Relaxed point defects in Ac2MgGeO6 (Cmc21)

Each is one defect in a periodic cell, named by the atoms that it adds and removes. Nearby atoms may have rearranged, and its site needn't be the most stable one. Unless it was free, the lattice is the bulk crystal's, which may come from another functional.

One interstitial Ru atom (Ac16Ge8Mg8O48Ru, charge +2, atomic moments summing to 1.9 μB), loosely relaxed in r2SCAN:
81
Lattice="9.6027 0 5.7771 -9.6027 0 5.7771 0 -11.0607 5.7771" pbc="T T T"
O 0.014 -2.629 3.284
O -3.302 -2.158 3.736
O 3.274 -2.191 3.777
Mg -0.036 -0.658 3.962
Ac 1.975 -4.295 4.286
Ac -2.028 -4.242 4.331
Ge 4.796 -2.004 4.638
Ge -4.808 -1.903 4.603
Ge 0.026 -7.5 4.673
O -0.002 -5.862 5.431
O 4.794 -0.384 5.425
O -4.81 -0.282 5.38
O 3.475 -5.905 5.491
O -3.454 -5.714 5.528
O 1.297 -0.267 5.516
O 8.296 -0.269 5.517
O -8.194 -0.16 5.503
O -1.419 -0.158 5.503
O 4.799 -3.046 6.117
O -4.81 -2.914 6.098
O 0.024 -8.472 6.192
O 3.399 -8.698 6.605
O -1.455 -3.309 6.618
O 1.553 -3.48 6.713
O 8.041 -3.478 6.715
Mg -4.808 -4.824 6.796
Mg 0.013 -10.453 6.853
Ac -2.09 -6.836 7.149
Mg 4.791 -4.801 7.104
Ac 2.773 -1.271 7.147
Ac 6.817 -1.273 7.148
Ac -6.819 -1.269 7.155
Ac -2.796 -1.266 7.153
Ac 1.823 -6.729 7.316
Ge 0.004 -3.599 7.541
Ge 4.798 -9.08 7.689
O -0.078 -5.227 8.32
O -1.372 -10.9 8.392
O 1.349 -10.891 8.382
O 3.408 -5.354 8.448
O 6.181 -5.352 8.447
O -6.208 -5.228 8.356
O -3.409 -5.229 8.358
O -4.812 -7.993 8.726
O -0.023 -2.63 9.061
O 4.799 -8.198 9.229
Mg -4.811 -6.107 9.388
O -8.097 -7.709 9.526
O -1.515 -7.715 9.522
O 3.293 -2.163 9.506
O 1.48 -7.74 9.587
O 8.112 -7.745 9.589
O -3.286 -2.188 9.552
Mg 0.025 -0.659 9.738
Mg 4.795 -6.197 9.795
Ac -6.81 -9.836 9.995
Ac -2.801 -9.837 9.992
Ac 2.741 -9.901 10.073
Ac 6.85 -9.906 10.073
Ac -1.986 -4.294 10.065
Ac 2.016 -4.245 10.107
Ge -0.038 -7.5 10.447
O -0.016 -5.863 11.209
O -3.477 -5.92 11.27
O 3.442 -5.717 11.305
Ru -4.806 -7.264 11.705
O -0.035 -8.47 11.968
O 3.248 -9.006 12.36
O 6.341 -9.005 12.36
O -3.407 -8.707 12.379
O 1.446 -3.311 12.393
Mg -0.023 -10.452 12.628
Ac 2.079 -6.836 12.924
Ac -1.831 -6.731 13.101
Ge 4.795 -9.185 13.173
Ge -0.012 -3.599 13.318
O -4.81 -10.756 14.039
O 4.796 -10.748 14.062
O 0.065 -5.226 14.099
O -1.36 -10.892 14.158
O 1.361 -10.897 14.169

One interstitial Ru atom (Ac16Ge8Mg8O48Ru, charge +4, atomic moments summing to 1.9 μB), loosely relaxed in r2SCAN:
81
Lattice="9.6027 0 5.7771 -9.6027 0 5.7771 0 -11.0607 5.7771" pbc="T T T"
O 0.202 -2.568 3.276
O -3.337 -2.246 3.768
Ac -1.852 -4.274 4.019
Mg 0.032 -0.606 3.96
Ge 4.817 -2.063 4.488
Ac 1.883 -4.199 4.639
Ge -4.813 -1.909 4.644
Ge -0.048 -7.461 4.691
O 4.578 -0.469 5.27
O 0.007 -5.824 5.444
O -3.29 -5.634 5.39
O -4.801 -0.271 5.364
O 1.445 -0.309 5.495
O -1.296 -0.187 5.495
O -8.314 -0.109 5.513
O 8.188 -0.126 5.519
O 3.365 -5.787 5.7
O 4.744 -3.092 5.964
O -0.139 -8.383 6.251
O -4.776 -2.801 6.266
Mg -3.501 -4.215 6.644
O -1.699 -3.391 6.716
O -7.762 -3.384 6.797
Mg -0.078 -10.381 6.866
Mg 4.793 -4.946 6.864
O 1.39 -3.412 6.932
Ac 6.814 -1.257 7.098
Ac -2.014 -6.908 7.158
Ac 2.838 -1.296 7.199
Ac -6.841 -0.959 7.152
Ac -2.772 -0.998 7.174
Ac 2.022 -6.88 7.303
Ru -5.854 -4.21 7.575
Ge -9.379 -3.558 7.553
Ge -0.193 -3.605 7.664
O 6.253 -5.293 8.262
O -4.105 -4.898 8.345
O -1.383 -10.96 8.375
O -0.282 -5.25 8.377
O 1.331 -10.684 8.452
O 3.484 -5.339 8.604
O -6.533 -5.533 8.792
O 4.853 -8.035 8.922
O -4.715 -8.08 9.016
O -6.011 -2.675 9.081
O -0.138 -2.637 9.172
O -1.398 -7.771 9.434
O -8.203 -7.827 9.561
O 8.043 -7.621 9.584
Mg 5.035 -6.137 9.61
O -3.175 -2.075 9.566
O 3.244 -2.201 9.654
O 1.652 -7.442 9.783
Mg -0.035 -0.608 9.763
Mg -4.955 -6.25 9.908
Ac -2.762 -9.85 9.996
Ac -6.82 -9.841 9.993
Ac 6.795 -9.792 10.045
Ac 2.79 -9.763 10.149
Ac 1.961 -4.282 10.057
Ac -2.072 -4.238 10.223
Ge 0.008 -7.432 10.427
O -3.475 -5.854 11.237
O -0.127 -5.842 11.266
O 0.022 -8.503 11.89
O 3.495 -5.348 11.904
O -3.295 -9.055 12.403
O -6.344 -8.95 12.403
O 6.257 -8.876 12.36
O -1.224 -3.23 12.389
O 3.265 -8.858 12.486
Mg 0.073 -10.477 12.615
Ac -2.059 -6.953 12.908
Ac 1.818 -6.941 13.055
Ge -4.825 -9.119 13.269
Ge 4.796 -9.095 13.312
O 4.821 -10.751 14.013
O -4.854 -10.714 14.103
O 0.08 -5.187 14.072
O 1.39 -10.945 14.158
O -1.3 -10.753 14.189

One interstitial Ru atom (Ac16Ge8Mg8O48Ru), loosely relaxed in r2SCAN:
81
Lattice="9.6027 0 5.7771 -9.6027 0 5.7771 0 -11.0607 5.7771" pbc="T T T"
O 0.007 -2.617 3.298
O -3.303 -2.19 3.739
O 3.29 -2.174 3.772
Mg -0.051 -0.634 3.975
Ac -1.995 -4.263 4.3
Ac 2.004 -4.29 4.3
Ge -4.802 -1.943 4.62
Ge 0.003 -7.477 4.665
Ge 4.801 -1.985 4.651
O -0.004 -5.841 5.422
O 4.799 -0.367 5.447
O -4.804 -0.313 5.373
O 3.501 -5.866 5.468
O -3.438 -5.698 5.536
O -8.207 -0.156 5.507
O -1.397 -0.157 5.507
O 1.319 -0.247 5.53
O 8.284 -0.248 5.53
O 4.799 -3.022 6.128
O -4.802 -2.919 6.133
O -0.014 -8.462 6.174
O -8.132 -3.281 6.626
O -1.473 -3.279 6.629
O 3.23 -8.958 6.697
O 1.521 -3.409 6.696
O 8.08 -3.408 6.698
Mg -4.802 -4.832 6.817
Mg 0 -10.434 6.857
Mg 4.802 -4.904 6.977
Ac -2.054 -6.799 7.158
Ac 1.981 -6.807 7.238
Ac -6.792 -1.189 7.154
Ac -2.813 -1.19 7.153
Ac 2.78 -1.243 7.181
Ac 6.821 -1.244 7.181
Ge -0.011 -3.584 7.55
Ge 4.801 -8.941 7.703
O -0.067 -5.22 8.306
O -1.396 -10.857 8.412
O 1.315 -10.894 8.4
O 3.422 -5.327 8.444
O 6.18 -5.325 8.447
O -6.191 -5.233 8.369
O -3.412 -5.232 8.37
O -4.8 -7.97 8.749
O -0.007 -2.617 9.075
O 4.801 -8.195 9.362
O -8.103 -7.676 9.543
O -1.506 -7.673 9.545
Mg -4.802 -6.088 9.484
O 3.303 -2.191 9.515
O 1.495 -7.721 9.562
O 8.103 -7.722 9.562
O -3.288 -2.171 9.553
Mg 4.802 -6.181 9.797
Mg 0.051 -0.634 9.752
Ac 2.765 -9.881 10.051
Ac 6.838 -9.882 10.051
Ac -6.763 -9.763 10.07
Ac -2.842 -9.765 10.071
Ac -2.006 -4.291 10.082
Ac 1.998 -4.261 10.075
Ge -0.008 -7.476 10.442
O -3.505 -5.86 11.249
O 0.002 -5.841 11.199
O 3.437 -5.699 11.312
Ru -4.801 -7.436 11.733
O 0.011 -8.463 11.95
O 3.26 -8.963 12.356
O 6.34 -8.964 12.353
O -3.23 -8.96 12.474
Mg -0.001 -10.435 12.635
Ac 2.051 -6.799 12.939
Ac -1.984 -6.804 13.014
Ge 4.801 -9.141 13.181
Ge 0.01 -3.585 13.327
O -4.802 -10.658 14.094
O 4.801 -10.709 14.07
O 0.066 -5.221 14.083
O -1.316 -10.896 14.177
O 1.396 -10.857 14.189

One interstitial Ru atom (Ac16Ge8Mg8O48Ru, charge +1, atomic moments summing to 0.9 μB), loosely relaxed in r2SCAN:
81
Lattice="9.6027 0 5.7771 -9.6027 0 5.7771 0 -11.0607 5.7771" pbc="T T T"
O 0.012 -2.637 3.294
O -3.306 -2.172 3.733
O 3.285 -2.188 3.764
Mg -0.03 -0.658 3.96
Ac -2.023 -4.251 4.312
Ac 2.002 -4.304 4.295
Ge 4.797 -1.99 4.637
Ge -4.81 -1.933 4.609
Ge 0.011 -7.491 4.664
O -0.001 -5.853 5.422
O 4.795 -0.371 5.423
O -4.815 -0.305 5.37
O 3.498 -5.872 5.49
O -3.449 -5.707 5.532
O 1.313 -0.261 5.513
O 8.284 -0.262 5.516
O -8.208 -0.167 5.497
O -1.4 -0.173 5.495
O 4.799 -3.021 6.12
O -4.81 -2.921 6.117
O 0.006 -8.468 6.179
O 3.332 -8.837 6.619
O -8.142 -3.307 6.625
O -1.476 -3.303 6.626
O 1.527 -3.448 6.702
O 8.062 -3.442 6.701
Mg 0.005 -10.448 6.847
Mg -4.809 -4.838 6.812
Mg 4.782 -4.832 7.034
Ac -2.08 -6.828 7.149
Ac -6.808 -1.237 7.15
Ac -2.807 -1.228 7.145
Ac 2.776 -1.261 7.151
Ac 6.816 -1.259 7.156
Ac 1.91 -6.753 7.259
Ge -0.013 -3.597 7.545
Ge 4.813 -8.997 7.691
O -0.074 -5.234 8.304
O -1.371 -10.894 8.393
O 1.341 -10.888 8.383
O -6.198 -5.251 8.365
O -3.422 -5.253 8.372
O 3.413 -5.333 8.445
O 6.168 -5.329 8.44
O -4.817 -8.016 8.78
O -0.022 -2.638 9.073
O 4.804 -8.186 9.296
O -8.107 -7.698 9.527
O -1.512 -7.699 9.527
Mg -4.815 -6.114 9.467
O -3.292 -2.182 9.54
O 3.295 -2.18 9.504
O 1.486 -7.721 9.562
O 8.1 -7.726 9.574
Mg 0.022 -0.66 9.739
Mg 4.795 -6.178 9.798
Ac -6.811 -9.817 10
Ac -2.807 -9.816 10.007
Ac 2.755 -9.882 10.063
Ac 6.839 -9.892 10.069
Ac -2.011 -4.299 10.071
Ac 2.007 -4.253 10.092
Ge -0.025 -7.49 10.438
O -0.017 -5.854 11.198
O -3.502 -5.88 11.271
O 3.435 -5.711 11.309
Ru -4.778 -7.392 11.714
O -0.01 -8.471 11.95
O 3.254 -8.984 12.364
O 6.33 -8.983 12.365
O -3.294 -8.894 12.415
Mg -0.015 -10.45 12.621
Ac 2.06 -6.828 12.924
Ac -1.932 -6.773 13.044
Ge 4.792 -9.167 13.192
Ge -0.002 -3.601 13.322
O -4.813 -10.696 14.068
O 4.792 -10.746 14.057
O 0.056 -5.237 14.083
O -1.347 -10.893 14.163
O 1.361 -10.896 14.169

One interstitial Ru atom (Ac16Ge8Mg8O48Ru, charge +3, atomic moments summing to 2.8 μB), loosely relaxed in r2SCAN:
81
Lattice="9.6027 0 5.7771 -9.6027 0 5.7771 0 -11.0607 5.7771" pbc="T T T"
O 0.022 -2.626 3.272
O -3.31 -2.157 3.719
O 3.276 -2.197 3.787
Mg -0.026 -0.661 3.956
Ac 1.945 -4.264 4.258
Ac -2.034 -4.223 4.335
Ge 4.796 -2 4.645
Ge -4.807 -1.888 4.599
Ge 0.054 -7.499 4.685
O 0.023 -5.859 5.443
O 4.794 -0.373 5.412
O -4.806 -0.269 5.381
O 3.486 -5.92 5.473
O -3.448 -5.721 5.527
O 1.289 -0.271 5.513
O 8.302 -0.266 5.514
O -8.19 -0.175 5.507
O -1.426 -0.179 5.507
O 4.795 -3.023 6.141
O -4.807 -2.914 6.086
O 0.059 -8.473 6.202
O -1.446 -3.343 6.623
O 1.565 -3.5 6.706
O 8.022 -3.497 6.709
Mg -4.808 -4.819 6.767
Mg 0.026 -10.458 6.852
Ac -2.068 -6.84 7.133
Ac 2.764 -1.278 7.142
Ac 6.827 -1.274 7.143
Mg 4.814 -4.692 7.211
Ac -6.829 -1.301 7.153
Ac -2.786 -1.303 7.158
Ac 1.792 -6.736 7.359
Ge 0.019 -3.609 7.541
Ge 4.796 -9.141 7.69
O -6.224 -5.229 8.342
O -0.061 -5.231 8.336
O -1.354 -10.902 8.388
O 1.374 -10.882 8.376
O 3.418 -5.361 8.445
O -3.4 -5.236 8.355
O 6.19 -5.367 8.459
O -4.817 -8.048 8.785
O -0.028 -2.629 9.054
O 4.793 -8.216 9.196
Mg -4.819 -6.139 9.279
O -8.077 -7.696 9.526
O -1.553 -7.687 9.539
O 3.297 -2.157 9.498
O 1.452 -7.741 9.602
O 8.131 -7.742 9.613
O -3.284 -2.197 9.568
Mg 0.014 -0.661 9.734
Mg 4.8 -6.212 9.806
Ac -6.827 -9.865 9.974
Ac -2.787 -9.863 9.978
Ac -1.954 -4.268 10.038
Ac 2.728 -9.901 10.089
Ac 6.86 -9.902 10.091
Ac 2.027 -4.229 10.105
Ge -0.068 -7.496 10.459
O -0.033 -5.859 11.222
O -3.499 -5.891 11.3
O 3.44 -5.725 11.297
Ru -4.802 -7.176 11.668
O -0.064 -8.478 11.972
O -6.125 -8.597 12.349
O 3.248 -9.001 12.38
O 6.34 -8.998 12.382
O -3.482 -8.595 12.357
O 1.428 -3.338 12.389
Mg -0.037 -10.462 12.628
Ac 2.055 -6.839 12.903
Ac -1.79 -6.744 13.141
Ge 4.794 -9.2 13.188
Ge -0.031 -3.607 13.313
O -4.807 -10.801 14.017
O 4.796 -10.775 14.05
O 0.053 -5.226 14.113
O -1.386 -10.882 14.154
O 1.341 -10.906 14.163
